Relaxed point defects in MoSe2 (R3m)

Each is one defect in a periodic cell, named by the atoms that it adds and removes. Nearby atoms may have rearranged, and its site needn't be the most stable one. Unless it was free, the lattice is the bulk crystal's, which may come from another functional.

One interstitial H atom (HMo16Se32, charge -1), loosely relaxed in r2SCAN+rVV10:
49
Lattice="6.6165 -3.82 -6.5331 0 7.64 -6.5331 6.6165 3.82 6.5331" pbc="T T T"
Se 8.273 0.994 -8.194
Se 6.613 3.862 -8.2
Se 9.925 3.861 -8.184
Mo 3.301 1.949 -6.555
Mo 6.605 -3.787 -6.531
Mo 8.251 -0.924 -6.549
Mo 6.609 1.947 -6.547
Mo 9.921 1.945 -6.529
Mo 1.653 4.81 -6.53
Mo 4.951 4.806 -6.548
Mo 8.26 4.811 -6.531
Mo 11.579 4.814 -6.526
Se 6.595 -1.875 -4.878
Se 4.951 0.986 -4.901
Se 8.255 0.986 -4.884
Se 3.307 3.847 -4.88
Se 6.601 3.854 -4.879
Se 9.918 3.859 -4.871
Se 1.644 6.718 -4.875
Se 4.943 6.715 -4.865
Se 8.269 6.724 -4.88
Se 11.57 6.729 -4.868
H 5.37 8.865 -3.788
Se 4.958 -0.911 -1.66
Se 11.57 -0.927 -1.657
Se 3.312 1.948 -1.651
Se 6.594 1.941 -1.658
Se 9.937 1.933 -1.693
Se 4.956 4.807 -1.652
Se 8.258 4.831 -1.688
Se 11.573 4.812 -1.677
Se 9.913 7.684 -1.672
Se 8.256 -0.912 -1.645
Se 6.607 7.672 -1.648
Mo 8.286 2.902 -0.089
Mo 3.303 0.031 0.002
Mo 9.928 0.043 -0.003
Mo 6.587 0.051 0.024
Mo 4.964 2.887 0.029
Mo 11.574 2.895 -0.024
Mo 6.613 5.76 0.001
Se 9.897 1.958 1.637
Se 8.267 4.773 1.628
Se 3.29 1.939 1.661
Se 4.958 4.817 1.664
Se 6.617 7.669 1.663
Se 6.51 1.89 1.786
Se 8.262 2.899 4.879
Se 6.615 5.755 4.863

One interstitial H atom (HMo32Se64, charge +1), relaxed in r2SCAN+rVV10:
97
Lattice="-13.2329 0 0 -6.6165 -11.46 0 -6.6165 -3.82 13.0662" pbc="T T T"
H -13.236 -1.909 0.004
Se -13.233 -9.552 1.659
Se -6.616 -9.555 1.661
Se -16.537 -9.548 1.66
Se -9.929 -9.548 1.66
Se -14.888 -6.693 1.66
Se -11.577 -6.693 1.66
Se -8.271 -6.687 1.655
Se -4.961 -6.688 1.655
Se -13.233 -3.856 1.68
Se -9.928 -3.82 1.661
Se -6.616 -3.82 1.655
Se -3.305 -3.82 1.662
Se -8.265 -0.955 1.661
Se -4.968 -0.954 1.66
Se -11.549 -0.939 1.68
Se -1.684 -0.94 1.68
Se -19.849 -11.46 4.877
Se -16.54 -11.46 4.877
Se -13.233 -11.46 4.877
Se -9.925 -11.46 4.877
Se -18.195 -8.595 4.876
Se -14.886 -8.595 4.877
Se -11.579 -8.595 4.877
Se -8.27 -8.595 4.876
Se -16.541 -5.73 4.876
Se -13.232 -5.731 4.877
Se -9.924 -5.73 4.876
Se -6.616 -5.73 4.876
Se -14.886 -2.865 4.877
Se -11.579 -2.865 4.877
Se -8.27 -2.866 4.876
Se -4.962 -2.866 4.876
Mo -18.196 -10.505 6.533
Mo -14.887 -10.505 6.534
Mo -11.579 -10.505 6.534
Mo -8.271 -10.505 6.533
Mo -16.541 -7.64 6.532
Mo -13.233 -7.64 6.534
Mo -9.925 -7.64 6.532
Mo -6.617 -7.64 6.533
Mo -14.887 -4.775 6.533
Mo -11.579 -4.775 6.533
Mo -8.271 -4.775 6.533
Mo -4.963 -4.775 6.533
Mo -13.233 -1.91 6.533
Mo -9.925 -1.91 6.533
Mo -6.617 -1.91 6.532
Mo -3.308 -1.91 6.533
Se -19.849 -11.46 8.191
Se -16.541 -11.46 8.191
Se -13.233 -11.461 8.192
Se -9.925 -11.46 8.191
Se -18.195 -8.596 8.19
Se -14.887 -8.595 8.192
Se -11.579 -8.595 8.192
Se -8.271 -8.595 8.19
Se -16.541 -5.73 8.19
Se -13.233 -5.73 8.191
Se -9.925 -5.73 8.19
Se -6.616 -5.73 8.191
Se -14.887 -2.865 8.191
Se -11.579 -2.865 8.191
Se -8.271 -2.865 8.19
Se -4.962 -2.865 8.19
Se -23.152 -13.368 11.402
Se -19.849 -13.372 11.403
Se -16.545 -13.367 11.402
Se -13.233 -13.374 11.401
Se -21.504 -10.513 11.402
Se -18.193 -10.513 11.402
Se -14.887 -10.507 11.407
Se -11.577 -10.508 11.407
Se -19.849 -7.676 11.381
Se -16.543 -7.641 11.4
Se -13.232 -7.64 11.407
Se -9.923 -7.641 11.399
Se -18.165 -4.759 11.382
Se -14.881 -4.775 11.401
Se -11.584 -4.775 11.401
Se -8.3 -4.76 11.382
Mo -23.148 -15.277 13.063
Mo -16.551 -15.276 13.063
Mo -24.81 -12.423 13.063
Mo -21.503 -12.417 13.063
Mo -18.197 -12.417 13.063
Mo -14.889 -12.422 13.063
Mo -19.849 -9.562 13.062
Mo -13.233 -9.551 13.063
Mo -23.151 -9.549 13.063
Mo -16.547 -9.55 13.063
Mo -18.195 -6.686 13.062
Mo -14.892 -6.681 13.063
Mo -11.574 -6.682 13.063
Mo -8.271 -6.686 13.062
Mo -13.234 -3.82 13.063
Mo -6.617 -3.822 13.062

One interstitial H atom (HMo32Se64, atomic moments summing to 0.9 μB), loosely relaxed in r2SCAN+rVV10:
97
Lattice="-13.2329 0 0 -6.6165 -11.46 0 -6.6165 -3.82 13.0662" pbc="T T T"
Mo -16.52 -11.455 0.001
Mo -13.234 -11.459 0.001
Mo -9.943 -11.457 0.001
Mo -14.889 -8.587 0.001
Mo -11.578 -8.587 0
Mo -8.267 -8.601 0
Mo -4.964 -8.601 0
Mo -13.234 -5.727 0.001
Mo -9.918 -5.722 0.001
Mo -6.616 -5.737 0
Mo -3.314 -5.723 0.001
Mo -11.501 -2.864 0.002
Mo -8.273 -2.868 0.001
Mo -4.962 -2.869 0.001
Mo -1.735 -2.867 0.001
H -13.239 -1.971 0.006
Mo -13.235 -0.013 0.002
Se -6.616 -9.563 1.659
Se -16.536 -9.546 1.661
Se -13.234 -9.545 1.658
Se -9.929 -9.546 1.66
Se -14.888 -6.677 1.658
Se -11.578 -6.677 1.657
Se -8.269 -6.691 1.659
Se -4.964 -6.691 1.661
Se -13.232 -3.824 1.67
Se -9.908 -3.829 1.687
Se -6.617 -3.826 1.66
Se -3.327 -3.829 1.689
Se -8.262 -0.958 1.662
Se -4.971 -0.958 1.661
Se -11.545 -0.933 1.682
Se -1.688 -0.935 1.684
Se -19.849 -11.461 4.877
Se -16.54 -11.46 4.876
Se -13.233 -11.46 4.876
Se -9.925 -11.46 4.876
Se -18.195 -8.595 4.875
Se -14.887 -8.595 4.876
Se -11.578 -8.595 4.876
Se -8.27 -8.595 4.875
Se -16.541 -5.73 4.875
Se -13.232 -5.729 4.874
Se -9.924 -5.73 4.875
Se -6.616 -5.729 4.875
Se -14.886 -2.865 4.876
Se -11.579 -2.865 4.876
Se -8.27 -2.865 4.875
Se -4.962 -2.865 4.875
Mo -18.195 -10.505 6.532
Mo -14.887 -10.504 6.533
Mo -11.579 -10.505 6.533
Mo -8.272 -10.505 6.532
Mo -16.542 -7.639 6.533
Mo -13.233 -7.639 6.532
Mo -9.925 -7.639 6.533
Mo -6.617 -7.639 6.532
Mo -14.888 -4.775 6.532
Mo -11.578 -4.775 6.532
Mo -8.272 -4.776 6.532
Mo -4.962 -4.775 6.533
Mo -13.233 -1.91 6.536
Mo -9.925 -1.91 6.532
Mo -6.616 -1.909 6.534
Mo -3.308 -1.91 6.532
Se -19.849 -11.459 8.192
Se -16.541 -11.46 8.192
Se -13.233 -11.46 8.193
Se -9.925 -11.46 8.192
Se -18.196 -8.595 8.192
Se -14.887 -8.595 8.192
Se -11.579 -8.595 8.192
Se -8.27 -8.595 8.192
Se -16.541 -5.731 8.193
Se -13.233 -5.73 8.192
Se -9.925 -5.731 8.193
Se -6.617 -5.731 8.194
Se -14.888 -2.866 8.192
Se -11.578 -2.866 8.192
Se -8.271 -2.865 8.191
Se -4.962 -2.865 8.191
Se -23.152 -13.366 11.408
Se -19.85 -13.365 11.412
Se -16.545 -13.366 11.41
Se -13.232 -13.384 11.41
Se -21.504 -10.496 11.411
Se -18.194 -10.497 11.412
Se -14.885 -10.51 11.41
Se -11.58 -10.51 11.408
Se -19.847 -7.64 11.401
Se -16.524 -7.648 11.384
Se -13.233 -7.645 11.409
Se -9.942 -7.648 11.382
Se -18.161 -4.755 11.39
Se -14.878 -4.778 11.408
Se -11.587 -4.778 11.409
Se -8.303 -4.756 11.387

As in place of one Se atom (AsMo32Se63, charge -1), relaxed in r2SCAN+rVV10:
96
Lattice="-13.2329 0 0 -6.6165 -11.46 0 -6.6165 -3.82 13.0662" pbc="T T T"
Se -16.54 -9.549 1.653
Se -13.233 -9.548 1.653
Se -9.927 -9.549 1.653
Se -6.617 -9.55 1.655
Se -14.886 -6.686 1.653
Se -11.581 -6.686 1.652
Se -8.271 -6.685 1.656
Se -4.963 -6.685 1.656
Se -13.233 -3.822 1.653
Se -9.925 -3.82 1.656
Se -6.617 -3.82 1.655
Se -3.309 -3.82 1.656
Se -11.579 -0.955 1.655
Se -8.271 -0.955 1.656
Se -4.963 -0.955 1.656
Se -1.655 -0.955 1.655
Se -19.849 -11.459 4.874
Se -16.538 -11.466 4.878
Se -13.232 -11.463 4.879
Se -9.927 -11.466 4.877
Se -18.199 -8.589 4.878
Se -14.888 -8.596 4.881
Se -11.576 -8.596 4.882
Se -8.267 -8.589 4.877
Se -16.544 -5.728 4.879
Se -13.232 -5.728 4.881
Se -9.921 -5.728 4.879
Se -6.616 -5.728 4.877
Se -14.893 -2.864 4.877
Se -11.572 -2.864 4.877
Se -8.269 -2.866 4.877
Se -4.964 -2.866 4.878
Mo -19.849 -13.361 6.527
Mo -21.496 -10.508 6.527
Mo -18.202 -10.508 6.528
Mo -14.886 -10.507 6.534
Mo -11.58 -10.507 6.534
Mo -16.543 -7.637 6.533
Mo -13.233 -7.639 6.536
Mo -9.923 -7.637 6.534
Mo -6.617 -7.633 6.536
Mo -14.89 -4.774 6.533
Mo -11.576 -4.773 6.534
Mo -8.268 -4.773 6.536
Mo -4.966 -4.773 6.535
Mo -9.919 -1.913 6.536
Mo -6.617 -1.913 6.536
Mo -3.314 -1.913 6.536
As -19.849 -11.46 8.23
Se -16.556 -11.461 8.191
Se -13.233 -11.463 8.195
Se -9.909 -11.461 8.191
Se -18.204 -8.607 8.191
Se -14.891 -8.597 8.191
Se -11.575 -8.597 8.191
Se -8.262 -8.608 8.192
Se -16.544 -5.728 8.194
Se -13.233 -5.725 8.191
Se -9.922 -5.728 8.195
Se -6.616 -5.729 8.196
Se -14.88 -2.851 8.19
Se -11.586 -2.85 8.191
Se -8.27 -2.865 8.196
Se -4.963 -2.865 8.195
Se -23.158 -13.371 11.401
Se -19.849 -13.372 11.397
Se -16.54 -13.371 11.401
Se -13.233 -13.37 11.403
Se -21.505 -10.505 11.397
Se -18.194 -10.504 11.397
Se -14.887 -10.505 11.403
Se -11.578 -10.505 11.403
Se -19.849 -7.639 11.401
Se -16.541 -7.641 11.403
Se -13.233 -7.64 11.404
Se -9.925 -7.641 11.403
Se -18.195 -4.775 11.403
Se -14.886 -4.775 11.403
Se -11.58 -4.775 11.403
Se -8.271 -4.775 11.403
Mo -21.503 -12.414 13.055
Mo -18.197 -12.414 13.055
Mo -14.888 -12.414 13.061
Mo -11.579 -12.414 13.061
Mo -19.85 -9.551 13.055
Mo -16.542 -9.55 13.062
Mo -13.233 -9.55 13.062
Mo -9.925 -9.55 13.063
Mo -18.196 -6.685 13.061
Mo -14.888 -6.685 13.062
Mo -11.579 -6.685 13.062
Mo -8.271 -6.685 13.061
Mo -16.541 -3.82 13.061
Mo -13.234 -3.82 13.063
Mo -9.926 -3.82 13.061
Mo -6.617 -3.82 13.061

As in place of one Se atom (AsMo32Se63, atomic moments summing to 0.9 μB), relaxed in r2SCAN+rVV10:
96
Lattice="-13.2329 0 0 -6.6165 -11.46 0 -6.6165 -3.82 13.0662" pbc="T T T"
Se -16.539 -9.552 1.646
Se -13.233 -9.552 1.644
Se -9.926 -9.551 1.646
Se -6.616 -9.552 1.648
Se -14.886 -6.688 1.644
Se -11.579 -6.688 1.643
Se -8.271 -6.687 1.646
Se -4.961 -6.687 1.647
Se -13.233 -3.825 1.646
Se -9.925 -3.824 1.646
Se -6.617 -3.823 1.648
Se -3.308 -3.824 1.647
Se -11.578 -0.958 1.649
Se -8.27 -0.957 1.647
Se -4.963 -0.957 1.648
Se -1.654 -0.958 1.649
Se -19.849 -11.458 4.884
Se -16.542 -11.465 4.885
Se -13.232 -11.461 4.883
Se -9.924 -11.464 4.884
Se -18.201 -8.59 4.885
Se -14.89 -8.595 4.884
Se -11.575 -8.595 4.884
Se -8.265 -8.589 4.884
Se -16.544 -5.727 4.882
Se -13.232 -5.727 4.883
Se -9.922 -5.727 4.881
Se -6.616 -5.727 4.88
Se -14.893 -2.861 4.882
Se -11.573 -2.861 4.882
Se -8.27 -2.864 4.88
Se -4.962 -2.864 4.88
Mo -19.85 -13.363 6.539
Mo -21.498 -10.506 6.539
Mo -18.202 -10.506 6.541
Mo -14.888 -10.509 6.536
Mo -11.578 -10.508 6.536
Mo -16.546 -7.636 6.537
Mo -13.234 -7.639 6.535
Mo -9.921 -7.636 6.536
Mo -6.618 -7.629 6.544
Mo -14.891 -4.771 6.535
Mo -11.575 -4.771 6.535
Mo -8.269 -4.772 6.537
Mo -4.965 -4.772 6.537
Mo -9.918 -1.914 6.543
Mo -6.617 -1.912 6.537
Mo -3.315 -1.913 6.543
As -19.849 -11.461 8.214
Se -16.547 -11.462 8.194
Se -13.232 -11.462 8.191
Se -9.916 -11.461 8.194
Se -18.199 -8.598 8.195
Se -14.889 -8.596 8.189
Se -11.576 -8.595 8.189
Se -8.266 -8.598 8.195
Se -16.542 -5.727 8.191
Se -13.232 -5.726 8.188
Se -9.923 -5.727 8.192
Se -6.616 -5.724 8.196
Se -14.883 -2.858 8.194
Se -11.58 -2.858 8.194
Se -8.267 -2.866 8.195
Se -4.965 -2.866 8.195
Se -23.158 -13.372 11.396
Se -19.849 -13.37 11.39
Se -16.54 -13.373 11.396
Se -13.233 -13.372 11.398
Se -21.502 -10.508 11.39
Se -18.197 -10.508 11.39
Se -14.887 -10.507 11.397
Se -11.579 -10.507 11.398
Se -19.85 -7.64 11.396
Se -16.542 -7.641 11.397
Se -13.233 -7.641 11.399
Se -9.924 -7.641 11.398
Se -18.196 -4.776 11.398
Se -14.887 -4.776 11.398
Se -11.578 -4.776 11.398
Se -8.27 -4.776 11.399
Mo -21.502 -12.416 13.047
Mo -18.197 -12.416 13.047
Mo -19.85 -9.554 13.046
Mo -16.542 -9.552 13.05
Mo -14.887 -12.417 13.053
Mo -11.579 -12.417 13.052
Mo -13.233 -9.552 13.053
Mo -9.924 -9.552 13.05
Mo -18.196 -6.686 13.053
Mo -14.887 -6.687 13.053
Mo -11.579 -6.687 13.054
Mo -8.271 -6.686 13.054
Mo -16.542 -3.821 13.053
Mo -13.233 -3.821 13.051
Mo -9.925 -3.822 13.054
Mo -6.617 -3.822 13.055

One interstitial F atom (FMo32Se64, charge -1), relaxed in r2SCAN+rVV10:
97
Lattice="-13.2329 0 0 -6.6165 -11.46 0 -6.6165 -3.82 13.0658" pbc="T T T"
Mo -19.849 -11.463 0.044
Mo -16.542 -11.463 0.045
Mo -18.195 -8.599 0.044
Mo -14.886 -8.598 0.042
Mo -11.579 -8.597 0.043
Mo -8.271 -8.598 0.042
Mo -13.232 -5.734 0.043
Mo -9.927 -5.735 0.042
Mo -11.579 -2.869 0.042
Mo -13.231 -11.458 0.063
Mo -9.927 -11.457 0.064
Mo -16.535 -5.736 0.064
Mo -6.624 -5.736 0.064
Mo -14.883 -2.874 0.064
Mo -8.276 -2.874 0.064
Mo -4.963 -2.869 0.075
Se -16.539 -9.553 1.699
Se -6.617 -9.554 1.699
Se -13.232 -9.547 1.707
Se -9.925 -9.545 1.707
Se -14.88 -6.692 1.707
Se -11.58 -6.689 1.701
Se -8.28 -6.693 1.707
Se -4.963 -6.695 1.711
Se -13.225 -3.828 1.707
Se -9.932 -3.83 1.707
Se -6.623 -3.828 1.726
Se -3.302 -3.828 1.726
Se -11.579 -0.959 1.699
Se -8.276 -0.957 1.711
Se -4.963 -0.951 1.726
Se -1.649 -0.956 1.711
Se -16.549 -5.74 4.849
Se -13.232 -5.73 4.849
Se -9.925 -5.729 4.848
Se -6.607 -5.74 4.848
Se -14.883 -2.85 4.849
Se -8.276 -2.849 4.849
Se -19.846 -11.457 4.87
Se -16.545 -11.457 4.87
Se -13.246 -11.46 4.85
Se -9.912 -11.46 4.851
Se -18.195 -8.599 4.87
Se -14.888 -8.595 4.865
Se -11.579 -8.592 4.851
Se -8.266 -8.595 4.864
Se -11.577 -2.858 4.864
Se -4.961 -2.862 4.859
Mo -18.196 -10.504 6.53
Mo -14.889 -10.503 6.522
Mo -11.58 -10.516 6.485
Mo -8.269 -10.502 6.522
Mo -16.542 -7.64 6.521
Mo -13.23 -7.635 6.511
Mo -9.928 -7.636 6.51
Mo -6.616 -7.64 6.522
Mo -14.901 -4.766 6.482
Mo -11.579 -4.775 6.509
Mo -8.257 -4.765 6.482
Mo -4.962 -4.777 6.508
Mo -13.231 -1.907 6.521
Mo -9.926 -1.906 6.522
Mo -6.619 -1.906 6.509
Mo -3.305 -1.906 6.509
Se -13.257 -5.712 8.149
Se -9.899 -5.713 8.147
Se -19.852 -11.46 8.186
Se -16.538 -11.46 8.186
Se -13.226 -11.457 8.171
Se -9.932 -11.456 8.171
Se -18.195 -8.59 8.185
Se -14.88 -8.59 8.18
Se -11.578 -8.619 8.151
Se -8.277 -8.589 8.18
Se -16.536 -5.723 8.17
Se -6.62 -5.722 8.169
Se -14.889 -2.871 8.169
Se -11.578 -2.871 8.181
Se -8.267 -2.87 8.169
Se -4.962 -2.864 8.166
F -11.582 -6.671 9.683
Se -23.156 -13.375 11.45
Se -13.233 -13.374 11.449
Se -18.195 -10.509 11.448
Se -18.194 -4.779 11.449
Se -19.847 -13.38 11.453
Se -16.543 -13.38 11.453
Se -21.507 -10.504 11.453
Se -14.883 -10.505 11.452
Se -11.579 -10.5 11.464
Se -19.855 -7.643 11.453
Se -16.536 -7.643 11.452
Se -13.233 -7.645 11.487
Se -9.925 -7.644 11.487
Se -14.878 -4.784 11.464
Se -11.578 -4.781 11.486
Se -8.278 -4.784 11.464

One interstitial F atom (FMo32Se64, charge +1), loosely relaxed in r2SCAN+rVV10:
97
Lattice="-13.2329 0 0 -6.6165 -11.46 0 -6.6165 -3.82 13.0658" pbc="T T T"
Mo -16.542 -11.46 0.049
Mo -18.196 -8.595 0.049
Mo -14.887 -8.595 0.05
Mo -11.579 -8.593 0.048
Mo -8.271 -8.593 0.047
Mo -13.23 -5.731 0.048
Mo -9.925 -5.73 0.038
Mo -6.62 -5.731 0.047
Mo -11.576 -2.866 0.047
Mo -8.273 -2.867 0.048
Mo -19.839 -11.454 0.068
Mo -13.245 -11.454 0.068
Mo -9.925 -11.458 0.07
Mo -16.542 -5.742 0.065
Mo -14.885 -2.866 0.069
Mo -4.964 -2.866 0.068
Se -16.541 -9.55 1.707
Se -13.233 -9.543 1.712
Se -9.924 -9.542 1.71
Se -6.615 -9.542 1.711
Se -14.881 -6.688 1.71
Se -11.575 -6.683 1.702
Se -8.276 -6.682 1.702
Se -4.97 -6.691 1.71
Se -13.225 -3.824 1.71
Se -9.924 -3.827 1.702
Se -6.622 -3.824 1.709
Se -3.308 -3.827 1.723
Se -11.571 -0.958 1.711
Se -8.279 -0.959 1.711
Se -4.968 -0.952 1.724
Se -1.65 -0.953 1.724
Se -11.607 -8.631 4.828
Se -8.239 -8.632 4.828
Se -13.278 -5.738 4.829
Se -6.569 -5.739 4.827
Se -11.595 -2.82 4.827
Se -8.254 -2.82 4.826
Se -19.846 -11.459 4.871
Se -16.541 -11.454 4.88
Se -13.236 -11.459 4.867
Se -9.925 -11.467 4.878
Se -18.188 -8.599 4.88
Se -14.891 -8.598 4.881
Se -16.541 -5.734 4.868
Se -9.924 -5.731 4.883
Se -14.893 -2.863 4.878
Se -4.956 -2.862 4.88
Mo -19.843 -13.36 6.528
Mo -13.24 -13.357 6.528
Mo -21.492 -10.504 6.529
Mo -18.203 -10.51 6.538
Mo -14.878 -10.51 6.537
Mo -11.593 -10.506 6.528
Mo -9.925 -7.774 6.471
Mo -16.54 -7.629 6.538
Mo -13.223 -7.634 6.518
Mo -6.624 -7.635 6.517
Mo -18.188 -4.788 6.528
Mo -14.895 -4.787 6.528
Mo -11.694 -4.708 6.47
Mo -8.155 -4.708 6.468
Mo -9.925 -1.919 6.517
Mo -3.307 -1.91 6.535
Se -9.924 -5.728 7.756
Se -19.853 -11.463 8.2
Se -16.539 -11.469 8.191
Se -13.229 -11.463 8.201
Se -9.925 -11.462 8.187
Se -18.201 -8.59 8.192
Se -14.879 -8.591 8.192
Se -11.579 -8.61 8.187
Se -8.267 -8.61 8.187
Se -16.541 -5.726 8.202
Se -13.245 -5.723 8.187
Se -6.603 -5.724 8.186
Se -14.889 -2.865 8.187
Se -11.59 -2.856 8.187
Se -8.259 -2.858 8.185
Se -4.96 -2.864 8.186
F -9.922 -5.714 9.562
Se -23.157 -13.371 11.458
Se -19.85 -13.373 11.462
Se -16.541 -13.378 11.462
Se -13.232 -13.373 11.461
Se -21.505 -10.505 11.462
Se -18.197 -10.507 11.452
Se -14.885 -10.506 11.45
Se -11.576 -10.505 11.461
Se -9.924 -7.66 11.501
Se -19.855 -7.637 11.462
Se -16.54 -7.639 11.45
Se -13.227 -7.636 11.462
Se -18.197 -4.773 11.462
Se -14.885 -4.774 11.462
Se -11.597 -4.764 11.502
Se -8.252 -4.765 11.503

One interstitial C atom (CMo16Se32, charge +4), loosely relaxed in r2SCAN+rVV10:
49
Lattice="6.6165 -3.82 -6.5329 0 7.64 -6.5329 6.6165 3.82 6.5329" pbc="T T T"
Se 6.604 3.817 -8.194
Mo 6.615 1.883 -6.554
Mo 4.936 4.798 -6.555
Mo 3.388 7.605 -6.559
Mo 13.164 7.612 -6.551
Mo 8.268 -0.893 -6.55
Mo 8.271 4.777 -6.547
Se 4.962 0.948 -4.891
Se 8.27 0.985 -4.875
Se 3.302 3.829 -4.888
Se 6.603 3.818 -4.906
Se 9.935 3.817 -4.903
Se 4.985 6.672 -4.862
Se 8.27 6.698 -4.902
Se 11.559 6.673 -4.857
Se 6.597 -1.897 -4.731
Se 1.66 6.674 -4.728
Se 4.976 -0.956 -1.715
Se 8.273 -0.941 -1.655
Se 3.305 1.907 -1.688
Se 6.612 1.933 -1.681
Se 9.93 1.93 -1.68
Se 1.655 4.786 -1.696
Se 4.977 4.763 -1.68
Se 8.267 4.776 -1.668
Se 11.567 4.763 -1.68
Se 3.323 7.639 -1.657
Se 6.63 7.637 -1.679
Se 9.908 7.64 -1.685
Mo 6.583 0.017 -0.017
Mo 9.96 0.016 -0.013
Mo 11.602 2.849 -0.034
Mo 4.949 2.852 -0.034
Mo 8.273 2.859 -0.01
Mo 3.312 5.7 -0.019
Mo 6.614 5.734 -0.006
Mo 9.928 5.735 -0.011
Mo 4.992 8.617 -0.015
Mo 8.272 8.61 -0.034
C 1.671 0.931 1.172
Se 6.607 1.913 1.645
Se 9.939 1.913 1.647
Se 4.964 4.766 1.646
Se 8.271 4.773 1.647
Se 6.627 7.649 1.651
Se 3.304 1.914 1.81
Se 4.955 2.864 4.829
Se 6.624 5.727 4.839
Se 8.271 2.874 4.853

One interstitial C atom (CMo32Se64, charge +2), loosely relaxed in r2SCAN+rVV10:
97
Lattice="-13.2329 0 0 -6.6165 -11.46 0 -6.6165 -3.82 13.0658" pbc="T T T"
Mo -14.886 -8.599 0.002
Mo -11.579 -8.594 -0.001
Mo -13.233 -5.73 0
Mo -9.926 -5.731 0
Mo -6.617 -5.73 -0.001
Mo -3.309 -5.73 0
Mo -11.576 -2.866 0.003
Mo -8.27 -2.866 0.002
Mo -4.962 -2.866 0.002
Mo -1.655 -2.865 0.001
Mo -9.925 0 -0.001
Mo -6.615 -0.001 0.002
Mo -3.309 0 -0.001
Se -6.611 -9.553 1.646
Se -16.543 -9.551 1.655
Se -13.23 -9.55 1.66
Se -9.926 -9.551 1.656
Se -14.888 -6.687 1.656
Se -11.58 -6.684 1.657
Se -8.27 -6.686 1.656
Se -4.963 -6.687 1.654
Se -13.233 -3.819 1.656
Se -9.923 -3.823 1.66
Se -6.616 -3.822 1.659
Se -3.308 -3.82 1.659
Se -11.578 -0.954 1.655
Se -8.269 -0.955 1.658
Se -4.96 -0.956 1.659
Se -1.652 -0.953 1.655
Se -8.104 -8.7 4.771
Se -14.875 -8.585 4.848
Se -13.364 -5.659 4.8
Se -11.588 -2.881 4.849
Se -19.805 -11.502 4.864
Se -16.509 -11.483 4.871
Se -9.909 -11.456 4.874
Se -13.217 -11.45 4.865
Se -18.14 -8.622 4.864
Se -11.524 -8.585 4.88
Se -9.923 -5.792 4.88
Se -6.618 -5.758 4.873
Se -16.586 -5.722 4.862
Se -8.277 -2.894 4.865
Se -4.983 -2.859 4.87
Se -14.923 -2.835 4.862
Mo -13.248 -13.367 6.528
Mo -9.943 -13.358 6.53
Mo -21.439 -10.533 6.527
Mo -18.158 -10.532 6.526
Mo -14.86 -10.491 6.526
Mo -11.558 -10.491 6.528
Mo -9.597 -7.835 6.529
Mo -19.8 -7.694 6.526
Mo -16.521 -7.635 6.525
Mo -13.292 -7.53 6.521
C -11.262 -6.855 6.519
Mo -11.711 -4.777 6.522
Mo -8.283 -4.812 6.526
Mo -4.987 -4.775 6.529
Mo -14.949 -4.741 6.526
Mo -13.236 -1.935 6.527
Mo -9.926 -1.949 6.526
Se -19.803 -11.504 8.192
Se -16.51 -11.484 8.183
Se -9.909 -11.452 8.186
Se -13.22 -11.448 8.192
Se -18.137 -8.62 8.189
Se -14.871 -8.582 8.202
Se -11.529 -8.573 8.175
Se -9.93 -5.789 8.172
Se -6.622 -5.761 8.184
Se -16.583 -5.724 8.197
Se -13.356 -5.665 8.246
Se -11.589 -2.886 8.202
Se -8.28 -2.896 8.191
Se -4.985 -2.86 8.191
Se -14.921 -2.837 8.198
Se -8.103 -8.699 8.287
Se -23.156 -13.371 11.407
Se -19.848 -13.373 11.412
Se -16.542 -13.371 11.408
Se -13.235 -13.37 11.405
Se -21.503 -10.51 11.415
Se -18.194 -10.505 11.41
Se -14.888 -10.505 11.409
Se -11.578 -10.499 11.405
Se -19.845 -7.639 11.414
Se -16.539 -7.641 11.412
Se -13.231 -7.64 11.41
Se -9.923 -7.641 11.412
Se -18.194 -4.778 11.408
Se -14.886 -4.775 11.413
Se -11.579 -4.778 11.411
Se -8.275 -4.778 11.405
Mo -14.888 -12.415 13.064
Mo -11.578 -12.413 13.057
Mo -6.617 -3.822 13.058
